Relaxed surfaces of Sc3Sn2In5Zn2O18 (P-1)

Miller indices refer to the conventional cell with roughly a = 9.0 Å, b = 9.0 Å, c = 10.4 Å, alpha = 90.0°, beta = 90.0°, gamma = 120.0°. A slab's termination, or an adsorbate's site, needn't be the most stable one. Unless it was free, the lattice is the bulk crystal's, which may come from another functional.

A (-111) slab (20 In, 72 O, 12 Sc, 8 Sn and 8 Zn atoms), relaxed in r2SCAN with the first 47 atoms held:
120
Lattice="9.0767 0 0 4.3824 13.4623 0 0 0 26.7291" pbc="T T F"
Sc 6.474 11.93 11.042
In 6.524 2.962 11.065
O 9.5 8.819 11.302
O 4.989 13.381 11.416
O 4.962 4.435 11.479
O 9.934 2.984 11.949
O 5.346 7.48 12.009
O 5.785 10.265 12.007
O 9.903 11.917 11.99
O 5.915 1.31 12.125
O 10.545 5.635 12.058
In 2.969 3.694 12.171
Zn 7.468 8.037 12.169
Zn 11.94 12.557 12.212
Sc 4.323 0.135 12.539
Sn 8.805 4.611 12.547
Sn 4.224 9.122 12.531
Zn 1.089 1.176 12.866
Zn 5.56 5.695 12.909
In 10.06 10.039 12.907
O 11.56 8.098 13.02
O 7.114 12.422 12.953
O 3.126 1.815 13.088
O 7.243 3.468 13.072
O 7.682 6.253 13.07
O 12.172 10.749 13.13
O 8.067 9.298 13.6
O 8.04 0.351 13.662
O 3.529 4.914 13.776
Sc 6.555 1.803 14.036
In 6.505 10.771 14.013
In 11.066 6.348 14.116
O 5.058 0.284 14.526
O 9.566 4.723 14.466
O 4.905 9.197 14.498
O 1.214 1.407 14.948
O 5.689 5.983 14.961
O 10.28 10.379 15.033
In 3.393 1.608 15.231
O 5.223 2.906 15.347
In 7.849 6.077 15.253
Sc 12.36 10.554 15.264
O 5.036 11.79 15.292
O 9.676 7.334 15.371
Sn 8.756 0.161 15.546
Sc 8.686 9.155 15.614
Sn 4.233 4.687 15.682
O 3.488 4.737 7.467
O 7.838 9.164 7.63
O 8.069 0.137 7.66
In 1.964 5.799 8.102
Sc 6.464 10.383 8.119
In 6.547 1.303 8.182
O 4.837 0.137 8.296
O 9.359 4.635 8.399
O 4.901 9.22 8.417
O 1.403 1.437 8.904
O 6.028 5.837 8.879
O 10.404 10.354 8.912
O 5.352 2.72 9.113
O 9.795 7.223 9.051
In 3.455 1.496 9.238
Sc 4.439 4.611 9.195
Sc 7.95 5.934 9.229
O 5.265 11.795 9.175
Sn 8.86 9.066 9.333
In 12.472 10.519 9.263
Sn 9.015 0.144 9.455
O 3.353 6.401 9.723
O 7.76 10.822 9.734
O 7.97 1.94 9.801
Sc 9.721 3.176 9.764
In 5.189 7.601 9.785
In 9.606 12.142 9.817
O 2.769 3.419 10.032
O 7.369 7.802 10.152
O 11.816 12.389 10.172
O 7.944 13.421 10.641
O 8.065 4.542 10.656
O 3.443 8.992 10.672
In 11.048 7.386 10.963
O 7.768 1.936 15.935
In 9.562 3.234 15.946
Sc 4.985 7.764 15.925
O 7.657 10.952 15.939
In 9.472 12.208 15.902
O 3.247 6.513 15.982
O 2.637 3.437 16.203
O 7.052 7.955 16.155
O 11.635 12.351 16.163
O 3.405 0.146 16.745
O 7.952 4.584 16.722
O 3.466 9.133 16.677
In 6.318 11.896 17.289
Sc 6.489 2.949 17.384
In 10.869 7.314 17.408
O 4.798 4.469 17.623
O 4.673 13.34 17.561
O 9.217 8.952 17.693
O 9.588 11.992 18.141
Zn 11.68 12.766 18.126
O 9.611 2.921 18.173
Zn 2.821 3.936 18.177
O 5.161 7.561 18.184
In 7.232 8.366 18.245
O 6.162 1.044 18.251
O 10.626 5.441 18.289
O 5.969 10.113 18.419
Sn 4.31 0.368 18.562
Sc 8.675 4.805 18.627
Sn 4.083 9.34 18.586
Zn 10.379 10.19 18.647
In 1.426 1.211 18.721
Zn 5.945 5.638 18.673
O 3.31 2.14 18.942
O 7.663 6.538 19.042
O 12.136 11.054 18.964
O 6.955 3.868 19.066
O 11.485 8.42 19.131
O 6.957 12.958 19.202
